Relaxed structures from a DFT study of N on As's site next to interstitial H in GaAs (F-43m)

They can include metastable forms, forms that only their symmetry keeps from distorting, and reference structures, such as a clean host or a free molecule. Many lattices were held, and may come from another functional. Learned potentials proposed many of the starting structures, and made any amorphous part.

A supercell with the defect (31 As, 32 Ga, 1 H and 1 N atoms, charge +1), relaxed in r2SCAN:
65
Lattice="0 0 -11.3358 11.3362 0 0 0 -11.3362 0" pbc="T T T"
Ga 0.029 -5.637 -11.298
Ga 2.847 -2.819 -11.323
As 1.408 -9.893 -9.908
As 7.079 -9.927 -9.94
As 4.224 -7.057 -9.946
As 9.917 -7.085 -9.94
As 7.1 -4.262 -9.919
As 1.435 -4.233 -9.882
As 4.256 -1.408 -9.913
As 9.943 -1.443 -9.941
Ga 5.607 -8.524 -8.563
Ga 8.475 -0.061 -8.558
Ga 11.324 -8.465 -8.504
Ga 8.541 -5.661 -8.513
Ga 5.655 -2.855 -8.515
Ga 2.813 -0.003 -8.509
Ga 2.797 -5.675 -8.449
Ga 0 -2.86 -8.444
As 9.938 -9.977 -7.13
As 4.23 -9.927 -7.09
As 7.025 -7.048 -7.145
As 4.251 -4.262 -7.07
As 1.407 -1.404 -7.061
As 7.076 -1.448 -7.093
As 1.336 -7.08 -6.992
As 9.938 -4.329 -6.996
Ga 8.125 -8.859 -6.045
Ga 2.814 -8.51 -5.676
Ga 8.494 -2.859 -5.676
Ga 2.816 -2.849 -5.668
Ga 5.612 -0.061 -5.695
Ga 5.657 -5.661 -5.629
Ga 11.331 -0.005 -5.618
Ga 11.255 -5.754 -5.399
H 9.593 -7.433 -4.577
As 4.23 -7.085 -4.253
As 7.04 -9.977 -4.233
As 1.343 -9.828 -4.236
As 7.174 -4.329 -4.232
As 1.423 -4.248 -4.2
As 4.229 -1.443 -4.228
As 9.922 -1.447 -4.247
N 10.182 -6.834 -3.988
Ga 11.26 -8.237 -2.909
Ga 8.771 -5.754 -2.916
Ga 2.81 -11.281 -2.834
Ga 5.666 -8.465 -2.846
Ga 2.872 -5.637 -2.805
Ga 5.726 -2.86 -2.834
Ga 0.035 -2.8 -2.799
Ga 8.551 -0.005 -2.839
As 9.933 -9.828 -1.491
As 7.178 -7.081 -1.498
As 4.262 -9.894 -1.426
As 1.423 -7.027 -1.41
As 4.288 -4.233 -1.399
As 9.97 -4.248 -1.41
As 1.437 -1.378 -1.397
As 7.109 -1.404 -1.426
Ga -0.001 -11.28 -0.024
Ga 2.818 -8.498 -0.016
Ga 8.494 -8.51 -0.019
Ga 5.721 -5.675 -0.037
Ga 8.502 -2.849 -0.018
Ga 5.66 -0.004 -0.02

A supercell with the defect (31 As, 32 Ga, 1 H and 1 N atoms, charge +1), relaxed in HSE06:
65
Lattice="0 0 -11.3358 11.3362 0 0 0 -11.3362 0" pbc="T T T"
Ga 0.029 -5.638 -11.297
Ga 2.846 -2.82 -11.323
As 1.407 -9.895 -9.907
As 7.078 -9.926 -9.941
As 4.222 -7.058 -9.948
As 9.918 -7.085 -9.939
As 7.101 -4.263 -9.916
As 1.434 -4.232 -9.881
As 4.256 -1.409 -9.913
As 9.941 -1.445 -9.943
Ga 5.606 -8.523 -8.565
Ga 8.476 -0.061 -8.561
Ga 11.328 -8.462 -8.502
Ga 8.544 -5.664 -8.51
Ga 5.657 -2.854 -8.512
Ga 2.814 -0.004 -8.508
Ga 2.797 -5.675 -8.448
Ga 11.334 -2.861 -8.444
As 9.939 -9.979 -7.134
As 4.23 -9.925 -7.091
As 7.023 -7.05 -7.147
As 4.253 -4.263 -7.069
As 1.406 -1.404 -7.062
As 7.077 -1.445 -7.093
As 1.336 -7.076 -6.989
As 9.939 -4.329 -6.993
Ga 8.111 -8.876 -6.057
Ga 2.815 -8.51 -5.674
Ga 8.493 -2.859 -5.676
Ga 2.815 -2.85 -5.67
Ga 5.61 -0.061 -5.693
Ga 5.659 -5.664 -5.627
Ga 11.332 -0.005 -5.618
Ga 11.255 -5.752 -5.393
H 9.597 -7.427 -4.582
As 4.23 -7.085 -4.252
As 7.035 -9.98 -4.229
As 1.341 -9.826 -4.235
As 7.176 -4.33 -4.232
As 1.424 -4.246 -4.197
As 4.227 -1.444 -4.229
As 9.922 -1.446 -4.248
N 10.184 -6.831 -3.993
Ga 11.258 -8.23 -2.915
Ga 8.78 -5.754 -2.92
Ga 2.81 -11.282 -2.835
Ga 5.668 -8.461 -2.841
Ga 2.873 -5.638 -2.803
Ga 5.725 -2.861 -2.836
Ga 0.035 -2.798 -2.797
Ga 8.553 -0.004 -2.836
As 9.936 -9.825 -1.493
As 7.182 -7.075 -1.499
As 4.262 -9.894 -1.426
As 1.423 -7.028 -1.411
As 4.289 -4.232 -1.399
As 9.971 -4.247 -1.41
As 1.437 -1.377 -1.396
As 7.107 -1.404 -1.427
Ga 11.334 -11.282 -0.024
Ga 2.816 -8.501 -0.016
Ga 8.495 -8.51 -0.019
Ga 5.722 -5.675 -0.036
Ga 8.499 -2.85 -0.018
Ga 5.66 -0.005 -0.019

A supercell with the defect (31 As, 32 Ga, 1 H and 1 N atoms, charge +1), relaxed in PBEsol:
65
Lattice="0 0 -11.3358 11.3362 0 0 0 -11.3362 0" pbc="T T T"
Ga 0.029 -5.636 -11.296
Ga 2.846 -2.82 -11.323
As 1.408 -9.892 -9.907
As 7.079 -9.925 -9.939
As 4.222 -7.055 -9.948
As 9.917 -7.085 -9.942
As 7.099 -4.262 -9.919
As 1.435 -4.231 -9.88
As 4.256 -1.408 -9.914
As 9.941 -1.445 -9.942
Ga 5.609 -8.523 -8.561
Ga 8.475 -0.06 -8.556
Ga 11.326 -8.462 -8.502
Ga 8.544 -5.661 -8.512
Ga 5.656 -2.855 -8.514
Ga 2.815 -0.002 -8.509
Ga 2.795 -5.676 -8.447
Ga 11.335 -2.86 -8.442
As 9.942 -9.98 -7.132
As 4.231 -9.925 -7.091
As 7.022 -7.042 -7.148
As 4.251 -4.262 -7.071
As 1.407 -1.4 -7.062
As 7.077 -1.448 -7.093
As 1.333 -7.077 -6.987
As 9.942 -4.331 -6.993
Ga 8.119 -8.864 -6.051
Ga 2.815 -8.511 -5.676
Ga 8.493 -2.862 -5.676
Ga 2.815 -2.849 -5.673
Ga 5.613 -0.06 -5.696
Ga 5.658 -5.661 -5.626
Ga 11.332 -0.004 -5.614
Ga 11.249 -5.76 -5.388
H 9.582 -7.447 -4.588
As 4.227 -7.085 -4.253
As 7.038 -9.98 -4.228
As 1.342 -9.825 -4.233
As 7.177 -4.331 -4.228
As 1.424 -4.247 -4.199
As 9.922 -1.451 -4.248
As 4.227 -1.445 -4.229
N 10.178 -6.841 -3.992
Ga 11.256 -8.23 -2.914
Ga 8.782 -5.76 -2.92
Ga 2.812 -11.281 -2.836
Ga 5.668 -8.462 -2.844
Ga 2.874 -5.636 -2.804
Ga 5.728 -2.86 -2.835
Ga 0.038 -2.798 -2.796
Ga 8.556 -0.005 -2.838
As 9.936 -9.825 -1.492
As 7.182 -7.077 -1.501
As 4.263 -9.892 -1.426
As 1.422 -7.025 -1.411
As 4.289 -4.23 -1.399
As 9.971 -4.247 -1.411
As 1.439 -1.375 -1.395
As 7.107 -1.4 -1.427
Ga 11.334 -11.281 -0.022
Ga 2.817 -8.499 -0.017
Ga 8.494 -8.511 -0.019
Ga 5.722 -5.676 -0.039
Ga 8.497 -2.849 -0.02
Ga 5.66 -0.002 -0.018

A supercell with the defect (31 As, 32 Ga, 1 H and 1 N atoms, charge +1), relaxed in RPBE:
65
Lattice="0 0 -11.3358 11.3362 0 0 0 -11.3362 0" pbc="T T T"
Ga 0.029 -5.636 -11.298
Ga 2.846 -2.82 -11.324
As 1.409 -9.893 -9.905
As 7.082 -9.925 -9.933
As 4.221 -7.055 -9.948
As 9.917 -7.086 -9.945
As 7.1 -4.261 -9.917
As 1.435 -4.23 -9.88
As 4.257 -1.407 -9.912
As 9.943 -1.446 -9.944
Ga 5.613 -8.515 -8.557
Ga 8.484 -0.056 -8.553
Ga 11.329 -8.458 -8.503
Ga 8.549 -5.658 -8.514
Ga 5.658 -2.851 -8.512
Ga 2.818 0 -8.508
Ga 2.797 -5.676 -8.448
Ga 11.334 -2.857 -8.443
As 9.951 -9.975 -7.127
As 4.237 -9.925 -7.088
As 7.027 -7.032 -7.143
As 4.253 -4.261 -7.07
As 1.408 -1.399 -7.062
As 7.079 -1.442 -7.091
As 1.336 -7.074 -6.99
As 9.944 -4.329 -6.995
Ga 8.129 -8.853 -6.041
Ga 2.815 -8.513 -5.679
Ga 2.811 -2.851 -5.673
Ga 8.491 -2.861 -5.679
Ga 5.617 -0.056 -5.686
Ga 5.656 -5.658 -5.621
Ga 11.334 -0.007 -5.611
Ga 11.244 -5.763 -5.404
H 9.568 -7.461 -4.602
As 4.225 -7.086 -4.253
As 7.043 -9.975 -4.219
As 1.344 -9.828 -4.232
As 1.418 -4.252 -4.203
As 7.174 -4.329 -4.226
As 9.922 -1.454 -4.248
As 4.225 -1.447 -4.227
N 10.16 -6.858 -4.01
Ga 11.252 -8.244 -2.918
Ga 8.766 -5.763 -2.926
Ga 2.813 -11.28 -2.837
Ga 5.667 -8.458 -2.841
Ga 2.872 -5.636 -2.805
Ga 5.727 -2.857 -2.835
Ga 0.038 -2.8 -2.796
Ga 8.559 -0.007 -2.836
As 9.938 -9.828 -1.49
As 7.18 -7.074 -1.498
As 4.265 -9.893 -1.425
As 1.418 -7.03 -1.415
As 9.967 -4.253 -1.416
As 4.29 -4.23 -1.399
As 1.439 -1.375 -1.394
As 7.107 -1.398 -1.426
Ga 11.333 -11.28 -0.021
Ga 2.815 -8.501 -0.019
Ga 8.492 -8.513 -0.019
Ga 5.722 -5.676 -0.037
Ga 8.497 -2.851 -0.023
Ga 5.661 0 -0.015
